Relaxed crystal structures

Sc3GeN (Pm-3m), relaxed in r2SCAN:
{"group": "Pm-3m", "cell": {"a": 4.348}, "sites": [["Sc", "3c", 0, 0.5, 0.5], ["Ge", "1a", 0, 0, 0], ["N", "1b", 0.5, 0.5, 0.5]]}

CsSc8Ge4N3 (P4/mmm), relaxed in r2SCAN:
{"group": "P4/mmm", "cell": {"a": 4.354, "c": 17.381}, "sites": [["N", "1a", 0, 0, 0], ["Sc", "2f", 0, 0.5, 0], ["Sc", "2g", 0, 0, 0.1316], ["Ge", "2h", 0.5, 0.5, 0.1202], ["N", "2g", 0, 0, 0.2478], ["Sc", "4i", 0, 0.5, 0.2738], ["Ge", "2h", 0.5, 0.5, 0.3629], ["Cs", "1b", 0, 0, 0.5]]}

Cs2Sc8Ge4N3 (I4/mmm), no spin, relaxed in r2SCAN:
{"group": "I4/mmm", "cell": {"a": 4.378, "c": 38.281}, "sites": [["N", "2a", 0, 0, 0], ["Sc", "4c", 0, 0.5, 0], ["Sc", "4e", 0, 0, 0.0588], ["Ge", "4e", 0.5, 0.5, 0.0547], ["N", "4e", 0, 0, 0.1123], ["Sc", "8g", 0, 0.5, 0.122], ["Ge", "4e", 0.5, 0.5, 0.1638], ["Cs", "4e", 0, 0, 0.2122]]}

CsSc4GeN3 (Cmcm), relaxed in r2SCAN:
{"group": "Cmcm", "cell": {"a": 4.55, "b": 31.6, "c": 4.573}, "sites": [["Sc", "4c", 0, 0.0374, 0.25], ["Sc", "4c", 0, 0.4677, 0.25], ["Sc", "4c", 0, 0.8925, 0.25], ["Sc", "4c", 0, 0.6083, 0.25], ["N", "4c", 0, 0.9627, 0.25], ["N", "4c", 0, 0.5351, 0.25], ["N", "4c", 0, 0.1034, 0.25], ["Ge", "4c", 0, 0.3475, 0.25], ["Cs", "4c", 0, 0.2085, 0.25]]}

Cs2Sc6Ge6N3 (P-3), no spin, relaxed in r2SCAN:
{"group": "P-3", "cell": {"a": 5.615, "c": 13.699}, "sites": [["N", "1a", 0, 0, 0], ["N", "2d", "1/3", "2/3", 0.0016], ["Sc", "6g", 0.3318, -0.0042, 0.0898], ["Ge", "6g", 0.7086, 0.0711, 0.2537], ["Cs", "2d", "1/3", "2/3", 0.4428]]}

BaSc4GeN3 (Cmcm), relaxed in r2SCAN:
{"group": "Cmcm", "cell": {"a": 4.507, "b": 30.593, "c": 4.522}, "sites": [["Sc", "4c", 0, 0.0384, 0.25], ["Sc", "4c", 0, 0.4669, 0.25], ["Sc", "4c", 0, 0.8893, 0.25], ["Sc", "4c", 0, 0.6115, 0.25], ["N", "4c", 0, 0.9616, 0.25], ["N", "4c", 0, 0.537, 0.25], ["N", "4c", 0, 0.1093, 0.25], ["Ge", "4c", 0, 0.3325, 0.25], ["Ba", "4c", 0, 0.2036, 0.25]]}

CsSc3HfGeN3 (Cmcm), relaxed in r2SCAN:
{"group": "Cmcm", "cell": {"a": 4.546, "b": 32.095, "c": 4.536}, "sites": [["Sc", "4c", 0, 0.036, 0.25], ["Sc", "4c", 0, 0.468, 0.25], ["Hf", "4c", 0, 0.8946, 0.25], ["Sc", "4c", 0, 0.6052, 0.25], ["N", "4c", 0, 0.9624, 0.25], ["N", "4c", 0, 0.5345, 0.25], ["N", "4c", 0, 0.1019, 0.25], ["Ge", "4c", 0, 0.3489, 0.25], ["Cs", "4c", 0, 0.2067, 0.25]]}

CsSc3HfGeN3 (Cmcm), relaxed in PBEsol:
{"group": "Cmcm", "cell": {"a": 4.507, "b": 31.618, "c": 4.504}, "sites": [["Sc", "4c", 0, 0.036, 0.25], ["Sc", "4c", 0, 0.4677, 0.25], ["Hf", "4c", 0, 0.8941, 0.25], ["Sc", "4c", 0, 0.6056, 0.25], ["N", "4c", 0, 0.9623, 0.25], ["N", "4c", 0, 0.535, 0.25], ["N", "4c", 0, 0.1031, 0.25], ["Ge", "4c", 0, 0.3476, 0.25], ["Cs", "4c", 0, 0.2069, 0.25]]}

LaSc4GeN3 (Cmcm), relaxed in r2SCAN:
{"group": "Cmcm", "cell": {"a": 4.465, "b": 29.391, "c": 4.472}, "sites": [["Sc", "4c", 0, 0.0396, 0.25], ["Sc", "4c", 0, 0.4653, 0.25], ["Sc", "4c", 0, 0.885, 0.25], ["Sc", "4c", 0, 0.6155, 0.25], ["N", "4c", 0, 0.9601, 0.25], ["N", "4c", 0, 0.5392, 0.25], ["N", "4c", 0, 0.1158, 0.25], ["Ge", "4c", 0, 0.3208, 0.25], ["La", "4c", 0, 0.2056, 0.25]]}

LaSc3HfGeN3 (Cmcm), relaxed in r2SCAN:
{"group": "Cmcm", "cell": {"a": 4.437, "b": 29.81, "c": 4.457}, "sites": [["Sc", "4c", 0, 0.0404, 0.25], ["Hf", "4c", 0, 0.4645, 0.25], ["Sc", "4c", 0, 0.8838, 0.25], ["Sc", "4c", 0, 0.6163, 0.25], ["N", "4c", 0, 0.9618, 0.25], ["N", "4c", 0, 0.5377, 0.25], ["N", "4c", 0, 0.116, 0.25], ["Ge", "4c", 0, 0.3188, 0.25], ["La", "4c", 0, 0.2055, 0.25]]}

Sc4ThGeN3 (Cmcm), relaxed in r2SCAN:
{"group": "Cmcm", "cell": {"a": 4.429, "b": 29.388, "c": 4.433}, "sites": [["Sc", "4c", 0, 0.0394, 0.25], ["Sc", "4c", 0, 0.4648, 0.25], ["Sc", "4c", 0, 0.885, 0.25], ["Sc", "4c", 0, 0.6155, 0.25], ["N", "4c", 0, 0.9602, 0.25], ["N", "4c", 0, 0.5394, 0.25], ["N", "4c", 0, 0.1183, 0.25], ["Ge", "4c", 0, 0.3158, 0.25], ["Th", "4c", 0, 0.2053, 0.25]]}

CsSc8ThGe2N6 (Pmmn), relaxed in r2SCAN:
{"group": "Pmmn", "origin": 2, "cell": {"a": 4.49, "b": 4.479, "c": 30.73}, "sites": [["Th", "2b", 0.25, 0.75, 0.9573], ["Ge", "2b", 0.25, 0.75, 0.0628], ["N", "2b", 0.25, 0.75, 0.8742], ["Sc", "2a", 0.25, 0.25, 0.1286], ["Sc", "2a", 0.25, 0.25, 0.8719], ["Sc", "2b", 0.25, 0.75, 0.7993], ["Sc", "2b", 0.25, 0.75, 0.205], ["N", "2a", 0.25, 0.25, 0.1987], ["N", "2a", 0.25, 0.25, 0.7988], ["Sc", "2a", 0.25, 0.25, 0.2772], ["Sc", "2a", 0.25, 0.25, 0.7282], ["N", "2b", 0.25, 0.75, 0.7246], ["N", "2b", 0.25, 0.75, 0.2751], ["Sc", "2b", 0.25, 0.75, 0.6501], ["Sc", "2b", 0.25, 0.75, 0.3505], ["N", "2a", 0.25, 0.25, 0.3453], ["Ge", "2a", 0.25, 0.25, 0.6023], ["Cs", "2a", 0.25, 0.25, 0.4555]]}

Cs2Ba4Sc22Ge6N17 (I4/mmm), relaxed in r2SCAN:
{"group": "I4/mmm", "cell": {"a": 4.53, "c": 88.255}, "sites": [["N", "2a", 0, 0, 0], ["Sc", "4c", 0, 0.5, 0], ["Ge", "4e", 0.5, 0.5, 0.0214], ["Ba", "4e", 0, 0, 0.0319], ["Ba", "4e", 0.5, 0.5, 0.0637], ["Ge", "4e", 0, 0, 0.0773], ["Sc", "8g", 0, 0.5, 0.0961], ["N", "4e", 0.5, 0.5, 0.0967], ["Sc", "4e", 0.5, 0.5, 0.1212], ["Sc", "4e", 0, 0, 0.1231], ["N", "8g", 0, 0.5, 0.1212], ["Sc", "8g", 0, 0.5, 0.1473], ["N", "4e", 0, 0, 0.1466], ["N", "4e", 0.5, 0.5, 0.1475], ["Sc", "4e", 0, 0, 0.1733], ["Sc", "4e", 0.5, 0.5, 0.1714], ["N", "8g", 0, 0.5, 0.1727], ["Sc", "8g", 0, 0.5, 0.1985], ["N", "4e", 0, 0, 0.1969], ["Ge", "4e", 0.5, 0.5, 0.2148], ["Cs", "4e", 0, 0, 0.2348]]}

CsBa3Sc12Ge4N9 (P4/nmm), relaxed in r2SCAN:
{"group": "P4/nmm", "origin": 2, "cell": {"a": 4.527, "c": 52.744}, "sites": [["Ba", "2c", 0.25, 0.25, 0.0273], ["Ge", "2c", 0.25, 0.25, 0.9535], ["N", "2c", 0.25, 0.25, 0.0819], ["Sc", "4f", 0.75, 0.25, 0.0816], ["Ge", "2c", 0.25, 0.25, 0.8826], ["Ba", "2c", 0.25, 0.25, 0.1351], ["Ba", "2c", 0.25, 0.25, 0.812], ["Ge", "2c", 0.25, 0.25, 0.211], ["Sc", "4f", 0.75, 0.25, 0.2423], ["N", "2c", 0.25, 0.25, 0.7567], ["Sc", "2c", 0.25, 0.25, 0.7157], ["Sc", "2c", 0.25, 0.25, 0.2875], ["N", "4f", 0.75, 0.25, 0.2844], ["Sc", "4f", 0.75, 0.25, 0.328], ["N", "2c", 0.25, 0.25, 0.3268], ["N", "2c", 0.25, 0.25, 0.6716], ["Sc", "2c", 0.25, 0.25, 0.3716], ["Sc", "2c", 0.25, 0.25, 0.6316], ["N", "4f", 0.75, 0.25, 0.3706], ["Sc", "4f", 0.75, 0.25, 0.4138], ["N", "2c", 0.25, 0.25, 0.4111], ["Ge", "2c", 0.25, 0.25, 0.559], ["Cs", "2c", 0.25, 0.25, 0.4746]]}

Cs2Ba4Sc20Hf2Ge6N17 (I4/mmm), relaxed in r2SCAN:
{"group": "I4/mmm", "cell": {"a": 4.512, "c": 89.051}, "sites": [["N", "2a", 0, 0, 0], ["Sc", "4c", 0, 0.5, 0], ["Ge", "4e", 0.5, 0.5, 0.0212], ["Ba", "4e", 0, 0, 0.0318], ["Ba", "4e", 0.5, 0.5, 0.0636], ["Ge", "4e", 0, 0, 0.0768], ["Sc", "8g", 0, 0.5, 0.0959], ["N", "4e", 0.5, 0.5, 0.0972], ["Sc", "4e", 0.5, 0.5, 0.1215], ["Hf", "4e", 0, 0, 0.1233], ["N", "8g", 0, 0.5, 0.1223], ["Sc", "8g", 0, 0.5, 0.1479], ["N", "4e", 0, 0, 0.1467], ["N", "4e", 0.5, 0.5, 0.1481], ["Sc", "4e", 0, 0, 0.1738], ["Sc", "4e", 0.5, 0.5, 0.1718], ["N", "8g", 0, 0.5, 0.1731], ["Sc", "8g", 0, 0.5, 0.1988], ["N", "4e", 0, 0, 0.1971], ["Ge", "4e", 0.5, 0.5, 0.215], ["Cs", "4e", 0, 0, 0.2349]]}

Cs2Ba4Sc20Hf2Ge6N17 (I4/mmm), relaxed in PBEsol:
{"group": "I4/mmm", "cell": {"a": 4.478, "c": 87.609}, "sites": [["N", "2a", 0, 0, 0], ["Sc", "4c", 0, 0.5, 0], ["Ge", "4e", 0.5, 0.5, 0.0212], ["Ba", "4e", 0, 0, 0.032], ["Ba", "4e", 0.5, 0.5, 0.0632], ["Ge", "4e", 0, 0, 0.0764], ["Sc", "8g", 0, 0.5, 0.0956], ["N", "4e", 0.5, 0.5, 0.0964], ["Sc", "4e", 0.5, 0.5, 0.1213], ["Hf", "4e", 0, 0, 0.123], ["N", "8g", 0, 0.5, 0.1218], ["Sc", "8g", 0, 0.5, 0.1477], ["N", "4e", 0, 0, 0.1466], ["N", "4e", 0.5, 0.5, 0.1478], ["Sc", "4e", 0, 0, 0.1736], ["Sc", "4e", 0.5, 0.5, 0.1719], ["N", "8g", 0, 0.5, 0.1732], ["Sc", "8g", 0, 0.5, 0.1987], ["N", "4e", 0, 0, 0.1975], ["Ge", "4e", 0.5, 0.5, 0.2154], ["Cs", "4e", 0, 0, 0.2348]]}

Cs2Ba4Sc20Hf2Ge6N17 (Immm), relaxed in r2SCAN:
{"group": "Immm", "cell": {"a": 4.499, "b": 4.501, "c": 89.764}, "sites": [["N", "2c", 0.5, 0.5, 0], ["Sc", "2b", 0.5, 0, 0], ["Sc", "2d", 0, 0.5, 0], ["Sc", "4i", 0, 0, 0.0262], ["Sc", "4i", 0.5, 0.5, 0.0248], ["N", "4j", 0.5, 0, 0.0247], ["N", "4j", 0, 0.5, 0.0247], ["Sc", "4j", 0.5, 0, 0.0502], ["Sc", "4j", 0, 0.5, 0.0502], ["N", "4i", 0, 0, 0.0499], ["N", "4i", 0.5, 0.5, 0.0504], ["Sc", "4i", 0, 0, 0.0757], ["Sc", "4i", 0.5, 0.5, 0.0739], ["N", "4j", 0.5, 0, 0.0756], ["N", "4j", 0, 0.5, 0.0756], ["Sc", "4j", 0.5, 0, 0.1005], ["Sc", "4j", 0, 0.5, 0.1005], ["N", "4i", 0, 0, 0.1], ["Ge", "4i", 0.5, 0.5, 0.1194], ["Ba", "4i", 0, 0, 0.1323], ["Ba", "4i", 0.5, 0.5, 0.1642], ["Ge", "4i", 0, 0, 0.1755], ["Hf", "4j", 0.5, 0, 0.1966], ["Sc", "4j", 0, 0.5, 0.1964], ["N", "4i", 0.5, 0.5, 0.1952], ["Ge", "4i", 0, 0, 0.2149], ["Cs", "4i", 0.5, 0.5, 0.2341]]}
